Relaxed structures from a DFT study of C at the asymmetric 52.2° grain boundary (3 -4 0)/(2 -11 10) (Σ75) in fcc Ir

They can include metastable forms and reference structures, such as a clean host or a free molecule. Learned potentials proposed many of the starting structures, and made any amorphous part.

The clean boundary (239 Ir atoms), relaxed in r2SCAN:
239
Lattice="9.8028 0 0 2.2622 11.3109 0 3.3352 0.1398 31.2955" pbc="T T T"
Ir 8.483 0.265 0.191
Ir 9.235 4.03 0.18
Ir 10 7.811 0.192
Ir 5.842 0.793 0.584
Ir 6.602 4.569 0.587
Ir 7.348 8.321 0.556
Ir 4.71 8.861 0.938
Ir 3.204 1.323 0.96
Ir 3.95 5.095 0.963
Ir 1.309 5.611 1.339
Ir 2.071 9.401 1.33
Ir 0.56 1.851 1.361
Ir 8.492 6.145 1.713
Ir 9.235 9.925 1.723
Ir 7.73 2.358 1.764
Ir 5.09 2.912 2.119
Ir 5.853 6.675 2.101
Ir 6.587 10.445 2.091
Ir 2.446 3.431 2.505
Ir 3.18 7.203 2.488
Ir 3.951 10.978 2.511
Ir 8.856 0.186 2.888
Ir 9.607 3.946 2.874
Ir 10.375 7.777 2.875
Ir 7.002 4.47 3.249
Ir 7.746 8.238 3.25
Ir 6.221 0.699 3.299
Ir 4.338 5.022 3.633
Ir 5.049 8.755 3.598
Ir 3.556 1.272 3.681
Ir 0.942 1.749 4.032
Ir 1.688 5.552 4.028
Ir 2.466 9.363 4.033
Ir 8.905 6.069 4.38
Ir 8.064 2.22 4.511
Ir 9.609 9.867 4.457
Ir 6.937 10.261 4.711
Ir 5.448 2.861 4.796
Ir 6.258 6.561 4.754
Ir 2.817 3.451 5.148
Ir 3.593 7.096 5.177
Ir 4.368 10.959 5.263
Ir 10.854 7.683 5.506
Ir 10.013 3.84 5.579
Ir 6.106 0.652 5.933
Ir 7.418 4.446 5.9
Ir 8.187 8.21 6.038
Ir 5.509 8.563 6.158
Ir 4.785 4.914 6.258
Ir 9.65 1.342 6.418
Ir 12.13 9.887 6.566
Ir 3.662 1.932 6.93
Ir 2.181 5.488 6.873
Ir 9.385 5.965 6.957
Ir 6.277 10.722 7.178
Ir 6.678 6.49 7.363
Ir 7.407 2.458 7.479
Ir 10.051 11.101 7.598
Ir 10.265 8.43 7.846
Ir 11.123 3.081 7.882
Ir 1.682 0.354 8.005
Ir 4.376 6.373 8.336
Ir 4.244 9.043 8.297
Ir 5.074 3.586 8.48
Ir 5.532 0.96 8.585
Ir 8.071 9.548 8.693
Ir 8.88 4.217 8.958
Ir 9.265 1.515 9.074
Ir 8.477 6.941 9.092
Ir 11.849 10.094 9.272
Ir 2.716 4.752 9.435
Ir 12.154 7.433 9.4
Ir 3.181 2.058 9.567
Ir 6.149 7.955 9.816
Ir 5.846 10.658 9.775
Ir 6.527 5.322 9.907
Ir 6.977 2.648 10.096
Ir 9.61 11.218 10.274
Ir 9.96 8.551 10.485
Ir 10.712 3.169 10.603
Ir 10.332 5.849 10.566
Ir 1.298 0.474 10.752
Ir 3.942 9.083 10.938
Ir 4.282 6.394 11.038
Ir 4.675 3.721 11.121
Ir 5.059 1.024 11.278
Ir 7.678 9.638 11.424
Ir 8.432 4.278 11.636
Ir 8.077 6.96 11.632
Ir 8.82 1.567 11.787
Ir 11.48 10.206 11.966
Ir 11.854 7.512 12.089
Ir 2.426 4.813 12.175
Ir 2.79 2.136 12.287
Ir 5.432 10.75 12.45
Ir 5.807 8.057 12.585
Ir 6.185 5.373 12.693
Ir 6.56 2.69 12.803
Ir 9.204 11.304 12.946
Ir 9.576 8.623 13.128
Ir 9.962 5.924 13.236
Ir 10.332 3.238 13.31
Ir 10.725 0.557 13.466
Ir 3.556 9.177 13.62
Ir 3.926 6.478 13.725
Ir 4.308 3.785 13.839
Ir 4.687 1.102 13.97
Ir 7.321 9.722 14.113
Ir 8.077 4.345 14.333
Ir 7.692 7.037 14.272
Ir 8.449 1.655 14.48
Ir 11.093 10.28 14.632
Ir 11.478 7.589 14.757
Ir 11.849 4.896 14.872
Ir 2.422 2.209 14.992
Ir 5.062 10.829 15.14
Ir 5.44 8.138 15.274
Ir 5.812 5.447 15.388
Ir 6.194 2.761 15.5
Ir 6.569 0.07 15.648
Ir 9.206 8.69 15.796
Ir 9.588 6.004 15.908
Ir 9.96 3.312 16.021
Ir 10.338 0.621 16.156
Ir 12.979 9.241 16.303
Ir 3.552 6.555 16.424
Ir 3.922 3.862 16.538
Ir 4.307 1.17 16.663
Ir 6.951 9.796 16.816
Ir 7.708 4.414 17.024
Ir 7.323 7.106 16.962
Ir 8.079 1.728 17.183
Ir 10.713 10.349 17.326
Ir 11.092 7.666 17.456
Ir 11.474 4.972 17.57
Ir 11.845 2.274 17.675
Ir 4.675 10.894 17.829
Ir 5.068 8.213 17.986
Ir 5.438 5.527 18.059
Ir 5.824 2.827 18.167
Ir 6.197 0.147 18.35
Ir 8.84 8.761 18.493
Ir 9.215 6.078 18.603
Ir 9.593 3.394 18.711
Ir 9.968 0.701 18.846
Ir 12.61 9.315 19.009
Ir 12.974 6.637 19.12
Ir 3.546 3.939 19.207
Ir 3.92 1.244 19.329
Ir 6.58 9.884 19.509
Ir 7.323 4.49 19.664
Ir 6.968 7.173 19.66
Ir 7.722 1.812 19.871
Ir 10.341 10.427 20.017
Ir 10.725 7.73 20.174
Ir 11.118 5.057 20.257
Ir 11.458 2.368 20.358
Ir 14.102 10.976 20.543
Ir 5.069 5.601 20.729
Ir 4.688 8.282 20.693
Ir 5.441 2.9 20.81
Ir 5.791 0.233 21.021
Ir 8.423 8.803 21.2
Ir 8.873 6.129 21.389
Ir 9.554 0.793 21.52
Ir 9.251 3.496 21.479
Ir 12.219 9.393 21.729
Ir 3.247 4.018 21.896
Ir 12.684 6.699 21.86
Ir 3.551 1.357 22.024
Ir 6.923 4.51 22.203
Ir 6.135 9.936 22.222
Ir 6.52 7.234 22.337
Ir 7.329 1.903 22.603
Ir 9.868 10.491 22.71
Ir 10.326 7.865 22.816
Ir 11.156 2.408 22.998
Ir 11.024 5.078 22.959
Ir 13.719 11.096 23.291
Ir 5.135 3.021 23.449
Ir 4.277 8.37 23.414
Ir 5.349 0.35 23.697
Ir 7.993 8.993 23.817
Ir 8.722 4.96 23.933
Ir 9.123 0.729 24.118
Ir 6.016 5.486 24.338
Ir 13.219 5.963 24.422
Ir 11.738 9.519 24.366
Ir 3.27 1.564 24.729
Ir 5.75 10.109 24.877
Ir 10.615 6.536 25.037
Ir 9.892 2.888 25.137
Ir 7.213 3.241 25.257
Ir 7.982 7.005 25.395
Ir 9.294 10.799 25.362
Ir 5.387 7.61 25.717
Ir 4.546 3.767 25.789
Ir 11.032 0.492 26.033
Ir 11.807 4.355 26.118
Ir 12.583 7.999 26.147
Ir 9.142 4.89 26.541
Ir 9.952 8.59 26.499
Ir 8.463 1.19 26.584
Ir 5.792 1.584 26.839
Ir 7.336 9.23 26.785
Ir 6.495 5.381 26.915
Ir 12.934 2.088 27.263
Ir 13.712 5.899 27.268
Ir 14.458 9.702 27.263
Ir 11.844 10.179 27.615
Ir 10.351 2.695 27.698
Ir 11.062 6.428 27.663
Ir 7.654 3.213 28.046
Ir 8.399 6.981 28.047
Ir 9.179 10.752 27.996
Ir 5.026 3.674 28.421
Ir 5.793 7.504 28.421
Ir 6.544 11.264 28.407
Ir 11.449 0.473 28.785
Ir 12.22 4.247 28.807
Ir 12.954 8.02 28.791
Ir 8.813 1.005 29.205
Ir 9.548 4.775 29.195
Ir 10.31 8.539 29.177
Ir 7.67 9.092 29.532
Ir 6.166 1.525 29.572
Ir 6.908 5.306 29.583
Ir 14.84 9.6 29.934
Ir 13.329 2.05 29.966
Ir 14.091 5.839 29.956
Ir 11.45 6.356 30.332
Ir 12.197 10.127 30.336
Ir 10.691 2.589 30.358
Ir 8.052 3.13 30.74
Ir 8.798 6.882 30.709
Ir 9.558 10.658 30.712
Ir 5.4 3.64 31.104
Ir 6.165 7.421 31.116
Ir 6.917 11.186 31.105

The guest in the perfect crystal (1 C and 144 Ir atoms), relaxed in r2SCAN:
145
Lattice="14.1274 0 0 0.2616 14.1249 0 6.5404 -7.186 10.255" pbc="T T T"
Ir 14.362 14.095 0.005
Ir 9.159 12.655 0.147
Ir 11.767 13.39 0.074
Ir 6.546 11.914 0.217
Ir 3.928 11.178 0.288
Ir 12.821 9.712 0.429
Ir 1.309 10.442 0.359
Ir 10.205 8.975 0.499
Ir 4.978 7.51 0.646
Ir 7.593 8.239 0.569
Ir 2.364 6.779 0.722
Ir 13.861 6.039 0.793
Ir 8.638 4.558 0.929
Ir 11.249 5.301 0.858
Ir 6.036 3.823 0.998
Ir 3.479 3.111 1.144
Ir 12.283 1.605 1.213
Ir 14.841 2.334 1.219
Ir 9.682 0.872 1.288
Ir 4.458 -0.609 1.436
Ir 7.069 0.13 1.36
Ir 2.091 12.776 1.507
Ir 10.989 11.313 1.641
Ir 13.602 12.043 1.574
Ir 8.375 10.577 1.712
Ir 5.759 9.842 1.783
Ir 14.653 8.375 1.928
Ir 3.143 9.108 1.854
Ir 12.036 7.636 1.995
Ir 6.811 6.165 2.139
Ir 9.422 6.898 2.066
Ir 4.195 5.437 2.216
Ir 15.694 4.716 2.315
Ir 10.464 3.216 2.425
Ir 13.074 3.962 2.359
Ir 7.857 2.476 2.498
Ir 5.246 1.733 2.575
Ir 14.124 0.256 2.716
Ir 2.624 0.984 2.673
Ir 11.508 -0.472 2.782
Ir 6.282 -1.944 2.922
Ir 8.897 -1.207 2.851
Ir 3.928 11.444 2.998
Ir 12.822 9.972 3.137
Ir 15.439 10.707 3.065
Ir 10.206 9.238 3.207
Ir 7.588 8.502 3.278
Ir 2.361 7.035 3.425
Ir 4.976 7.764 3.351
Ir 13.866 6.297 3.496
Ir 8.637 4.818 3.633
Ir 11.252 5.556 3.563
Ir 6.025 4.082 3.709
Ir 3.405 3.344 3.79
Ir 12.295 1.874 3.921
Ir 14.915 2.61 3.861
Ir 9.683 1.135 3.991
Ir 4.453 -0.342 4.138
Ir 7.069 0.399 4.062
Ir 15.956 -1.08 4.208
Ir 10.733 -2.548 4.342
Ir 13.344 -1.812 4.276
Ir 8.376 10.84 4.41
Ir 5.757 10.108 4.485
Ir 14.654 8.629 4.634
Ir 3.142 9.368 4.56
Ir 12.039 7.892 4.699
Ir 6.804 6.418 4.84
Ir 9.419 7.158 4.766
Ir 4.19 5.687 4.921
Ir 15.702 4.947 4.995
Ir 10.468 3.476 5.127
Ir 13.082 4.213 5.062
Ir 7.853 2.738 5.201
Ir 5.238 1.997 5.276
Ir 14.127 0.529 5.419
Ir 16.746 1.266 5.35
Ir 11.516 -0.207 5.485
Ir 6.28 -1.678 5.623
Ir 8.904 -0.94 5.553
Ir 3.664 -2.418 5.699
Ir 12.565 -3.893 5.839
Ir 15.177 -3.155 5.769
Ir 10.207 9.495 5.899
Ir 7.59 8.761 5.971
Ir 16.485 7.288 6.127
Ir 4.969 8.024 6.052
Ir 13.87 6.55 6.198
Ir 8.634 5.071 6.335
Ir 11.256 5.809 6.265
Ir 6.019 4.341 6.409
Ir 17.534 3.604 6.483
Ir 12.3 2.134 6.624
Ir 14.915 2.867 6.554
Ir 9.683 1.398 6.696
Ir 4.451 -0.075 6.839
Ir 7.066 0.661 6.763
Ir 15.963 -0.812 6.909
Ir 10.736 -2.275 7.044
Ir 13.352 -1.547 6.978
Ir 8.108 -3.003 7.087
Ir 5.487 -3.752 7.185
Ir 17.003 -4.496 7.263
Ir 14.658 8.889 7.336
Ir 9.427 7.39 7.446
Ir 12.047 8.144 7.402
Ir 6.8 6.669 7.544
Ir 18.31 5.94 7.622
Ir 15.7 5.207 7.695
Ir 10.469 3.731 7.832
Ir 13.085 4.469 7.766
Ir 7.852 2.998 7.906
Ir 16.746 1.528 8.049
Ir 5.235 2.263 7.978
Ir 14.133 0.792 8.12
Ir 11.519 0.062 8.187
Ir 6.275 -1.41 8.325
Ir 8.904 -0.67 8.254
Ir 17.791 -2.15 8.401
Ir 10.019 -4.353 8.541
Ir 12.577 -3.624 8.548
Ir 15.178 -2.891 8.473
Ir 7.253 -5.131 8.617
Ir 18.824 -5.842 8.763
Ir 16.484 7.548 8.831
Ir 13.872 6.804 8.903
Ir 8.631 5.327 9.039
Ir 11.26 6.067 8.968
Ir 6.016 4.595 9.114
Ir 17.529 3.866 9.192
Ir 12.3 2.394 9.331
Ir 14.916 3.13 9.262
Ir 9.685 1.664 9.402
Ir 18.576 0.191 9.543
Ir 7.066 0.927 9.472
Ir 15.963 -0.549 9.613
Ir 13.355 -1.284 9.687
Ir 8.086 -2.657 9.821
Ir 10.759 -1.989 9.756
Ir 19.584 -3.483 9.899
Ir 14.4 -4.971 10.044
C 8.637 -4.603 10.008
Ir 17.001 -4.234 9.971
Ir 11.816 -5.723 10.116
Ir 9.187 -6.549 10.195

The guest in the perfect crystal (1 C and 144 Ir atoms), relaxed in r2SCAN:
145
Lattice="14.1274 0 0 0.2616 14.1249 0 6.5404 -7.186 10.255" pbc="T T T"
Ir 14.126 -0.001 0.002
Ir 9.157 12.654 0.147
Ir 11.771 13.389 0.075
Ir 6.543 11.919 0.216
Ir 3.925 11.182 0.287
Ir 12.822 9.712 0.431
Ir 1.308 10.447 0.36
Ir 10.205 8.974 0.494
Ir 7.595 8.245 0.572
Ir 2.354 6.779 0.724
Ir 4.987 7.548 0.667
Ir 13.833 6.058 0.81
Ir 8.638 4.553 0.928
Ir 11.239 5.292 0.858
Ir 6.034 3.814 1.007
Ir 14.896 2.331 1.149
Ir 12.287 1.604 1.214
Ir 9.68 0.867 1.285
Ir 3.436 2.967 1.27
Ir 4.447 -0.609 1.428
Ir 7.068 0.128 1.361
Ir 2.091 12.777 1.503
Ir 10.99 11.314 1.643
Ir 13.604 12.048 1.568
Ir 8.372 10.58 1.711
Ir 5.763 9.858 1.79
Ir 14.647 8.37 1.929
Ir 3.143 9.11 1.858
Ir 12.022 7.642 1.999
Ir 6.806 6.16 2.141
Ir 9.419 6.897 2.067
Ir 4.191 5.43 2.224
Ir 15.69 4.69 2.296
Ir 10.461 3.21 2.425
Ir 13.077 3.947 2.354
Ir 7.852 2.469 2.501
Ir 5.267 1.711 2.596
Ir 14.124 0.257 2.713
Ir 2.598 0.957 2.667
Ir 11.512 -0.474 2.781
Ir 6.282 -1.94 2.929
Ir 8.896 -1.209 2.853
Ir 3.924 11.441 2.995
Ir 12.822 9.97 3.135
Ir 15.437 10.705 3.066
Ir 10.197 9.238 3.193
Ir 7.587 8.499 3.277
Ir 2.357 7.025 3.422
Ir 4.974 7.768 3.353
Ir 13.863 6.291 3.491
Ir 8.634 4.812 3.633
Ir 11.248 5.549 3.56
Ir 6.021 4.077 3.708
Ir 14.908 2.604 3.849
Ir 3.404 3.347 3.826
Ir 12.295 1.865 3.918
Ir 9.68 1.129 3.989
Ir 4.447 -0.349 4.141
Ir 7.076 0.385 4.072
Ir 15.952 -1.092 4.216
Ir 10.728 -2.553 4.34
Ir 13.342 -1.815 4.275
Ir 8.371 10.837 4.413
Ir 5.754 10.101 4.489
Ir 14.654 8.627 4.63
Ir 17.267 9.363 4.562
Ir 12.038 7.887 4.693
Ir 6.802 6.418 4.843
Ir 9.416 7.148 4.764
Ir 4.189 5.681 4.924
Ir 15.705 4.94 4.989
Ir 10.466 3.47 5.126
Ir 13.086 4.216 5.052
Ir 7.85 2.726 5.201
Ir 16.736 1.264 5.349
Ir 5.237 1.996 5.281
Ir 14.128 0.526 5.416
Ir 11.516 -0.205 5.482
Ir 6.275 -1.684 5.626
Ir 8.902 -0.952 5.564
Ir 17.786 -2.424 5.701
Ir 12.561 -3.896 5.839
Ir 15.173 -3.166 5.775
Ir 10.203 9.49 5.863
Ir 7.584 8.755 5.981
Ir 16.484 7.284 6.128
Ir 4.97 8.018 6.055
Ir 13.879 6.537 6.188
Ir 8.629 5.058 6.33
Ir 11.251 5.803 6.261
Ir 6.02 4.338 6.412
Ir 17.53 3.601 6.499
Ir 12.304 2.145 6.613
Ir 14.912 2.869 6.554
Ir 9.685 1.398 6.692
Ir 18.563 -0.073 6.832
Ir 7.062 0.659 6.766
Ir 15.958 -0.816 6.907
Ir 10.732 -2.286 7.037
Ir 13.346 -1.553 6.978
Ir 8.103 -3.026 7.108
Ir 5.491 -3.764 7.193
Ir 17.002 -4.503 7.267
Ir 14.654 8.88 7.333
Ir 12.07 8.119 7.387
Ir 6.799 6.672 7.549
Ir 9.4 7.368 7.456
Ir 18.314 5.941 7.623
Ir 15.698 5.205 7.694
Ir 10.467 3.733 7.834
Ir 13.082 4.47 7.761
Ir 7.85 2.997 7.907
Ir 16.746 1.528 8.049
Ir 19.361 2.265 7.981
Ir 14.137 0.796 8.118
Ir 11.528 0.094 8.16
Ir 6.247 -1.397 8.302
Ir 8.895 -0.671 8.255
Ir 9.978 -4.518 8.444
Ir 17.781 -2.158 8.402
Ir 12.575 -3.636 8.542
Ir 15.177 -2.895 8.476
Ir 7.31 -5.118 8.686
Ir 18.827 -5.845 8.762
Ir 16.483 7.544 8.835
Ir 13.87 6.804 8.903
Ir 8.631 5.328 9.042
Ir 11.248 6.069 8.973
Ir 20.144 4.6 9.12
Ir 17.53 3.866 9.198
Ir 12.302 2.405 9.33
Ir 14.915 3.132 9.259
Ir 9.681 1.661 9.403
Ir 18.577 0.193 9.542
Ir 7.066 0.923 9.474
Ir 15.974 -0.546 9.615
Ir 10.876 -1.845 9.741
Ir 13.396 -1.277 9.686
Ir 7.889 -2.688 9.823
Ir 19.569 -3.519 9.904
C 9.681 -3.313 9.883
Ir 14.38 -4.979 10.045
Ir 16.986 -4.244 9.973
Ir 11.783 -5.727 10.117
Ir 9.15 -6.468 10.187

The guest in the perfect crystal (1 C and 143 Ir atoms), relaxed in r2SCAN:
144
Lattice="14.1274 0 0 0.2616 14.1249 0 6.5404 -7.186 10.255" pbc="T T T"
Ir 9.154 12.648 0.135
Ir 11.798 13.395 0.06
Ir 6.549 11.914 0.2
Ir 1.279 10.447 0.332
Ir 3.919 11.181 0.277
Ir 12.809 9.703 0.416
Ir 10.199 8.972 0.492
Ir 4.965 7.494 0.635
Ir 7.58 8.23 0.56
Ir 2.349 6.766 0.702
Ir 11.24 5.285 0.847
Ir 13.858 6.023 0.773
Ir 8.622 4.552 0.915
Ir 6.016 3.817 0.99
Ir 14.857 2.396 1.098
Ir 3.418 3.108 1.057
Ir 12.261 1.599 1.185
Ir 7.06 0.129 1.347
C 1.259 0.481 1.27
Ir 9.671 0.863 1.271
Ir 4.477 -0.623 1.417
Ir 13.572 12.028 1.544
Ir 2.077 12.702 1.464
Ir 10.98 11.306 1.627
Ir 8.364 10.566 1.704
Ir 3.133 9.098 1.841
Ir 5.75 9.832 1.771
Ir 14.642 8.359 1.913
Ir 12.025 7.623 1.987
Ir 6.799 6.154 2.144
Ir 9.412 6.89 2.055
Ir 4.182 5.422 2.202
Ir 13.077 3.941 2.343
Ir 15.697 4.694 2.281
Ir 10.457 3.212 2.413
Ir 7.838 2.469 2.488
Ir 5.23 1.734 2.551
Ir 11.495 -0.481 2.744
Ir 14.042 0.24 2.723
Ir 2.652 1.015 2.673
Ir 8.891 -1.215 2.842
Ir 6.273 -1.954 2.914
Ir 3.926 11.433 2.997
Ir 12.811 9.961 3.129
Ir 15.429 10.702 3.054
Ir 10.191 9.226 3.2
Ir 4.964 7.757 3.339
Ir 7.579 8.495 3.267
Ir 2.348 7.018 3.41
Ir 13.858 6.287 3.484
Ir 8.638 4.801 3.616
Ir 11.243 5.552 3.554
Ir 6.015 4.076 3.697
Ir 3.393 3.343 3.769
Ir 12.289 1.865 3.91
Ir 14.896 2.63 3.869
Ir 9.67 1.126 3.979
Ir 4.441 -0.35 4.126
Ir 7.062 0.389 4.054
Ir 15.954 -1.105 4.226
Ir 10.718 -2.557 4.337
Ir 13.336 -1.82 4.267
Ir 8.363 10.835 4.405
Ir 17.257 9.352 4.549
Ir 5.744 10.095 4.482
Ir 14.644 8.62 4.622
Ir 12.03 7.898 4.687
Ir 6.794 6.415 4.84
Ir 9.406 7.153 4.767
Ir 4.184 5.678 4.911
Ir 13.069 4.209 5.049
Ir 15.694 4.948 4.985
Ir 10.458 3.467 5.12
Ir 7.84 2.734 5.196
Ir 16.731 1.258 5.339
Ir 5.228 1.997 5.263
Ir 14.12 0.528 5.42
Ir 11.503 -0.211 5.475
Ir 6.271 -1.684 5.617
Ir 8.886 -0.962 5.557
Ir 17.787 -2.421 5.696
Ir 12.55 -3.897 5.835
Ir 15.173 -3.172 5.769
Ir 10.196 9.492 5.905
Ir 7.575 8.755 5.971
Ir 16.477 7.281 6.121
Ir 4.964 8.023 6.052
Ir 13.858 6.544 6.193
Ir 8.62 5.074 6.328
Ir 11.241 5.81 6.257
Ir 6.014 4.336 6.406
Ir 17.527 3.606 6.481
Ir 12.278 2.136 6.627
Ir 14.908 2.863 6.55
Ir 9.674 1.388 6.681
Ir 18.574 -0.073 6.84
Ir 7.058 0.651 6.757
Ir 15.95 -0.818 6.907
Ir 10.724 -2.294 7.043
Ir 13.332 -1.558 6.973
Ir 8.105 -3.028 7.114
Ir 5.483 -3.769 7.184
Ir 16.999 -4.506 7.258
Ir 14.643 8.885 7.329
Ir 12.026 8.145 7.399
Ir 9.388 7.405 7.467
Ir 18.326 5.947 7.632
Ir 6.791 6.679 7.575
Ir 15.695 5.204 7.69
Ir 10.46 3.727 7.825
Ir 13.076 4.47 7.753
Ir 7.839 2.993 7.895
Ir 16.738 1.519 8.041
Ir 19.353 2.26 7.97
Ir 14.121 0.781 8.106
Ir 11.504 0.048 8.185
Ir 6.271 -1.429 8.323
Ir 8.887 -0.686 8.255
Ir 17.782 -2.166 8.398
Ir 12.553 -3.633 8.537
Ir 15.163 -2.898 8.468
Ir 9.933 -4.374 8.613
Ir 7.297 -5.112 8.653
Ir 18.849 -5.866 8.771
Ir 16.478 7.544 8.824
Ir 13.861 6.806 8.892
Ir 8.61 5.319 9.01
Ir 11.241 6.07 8.967
Ir 20.145 4.628 9.12
Ir 17.525 3.861 9.183
Ir 12.291 2.386 9.324
Ir 14.905 3.122 9.25
Ir 9.673 1.652 9.389
Ir 18.565 0.174 9.538
Ir 7.055 0.916 9.464
Ir 15.951 -0.56 9.606
Ir 10.717 -2.028 9.745
Ir 13.336 -1.294 9.681
Ir 8.103 -2.769 9.822
Ir 19.606 -3.522 9.877
Ir 14.382 -4.983 10.033
Ir 16.992 -4.243 9.96
Ir 9.167 -6.454 10.097
Ir 11.78 -5.708 10.107
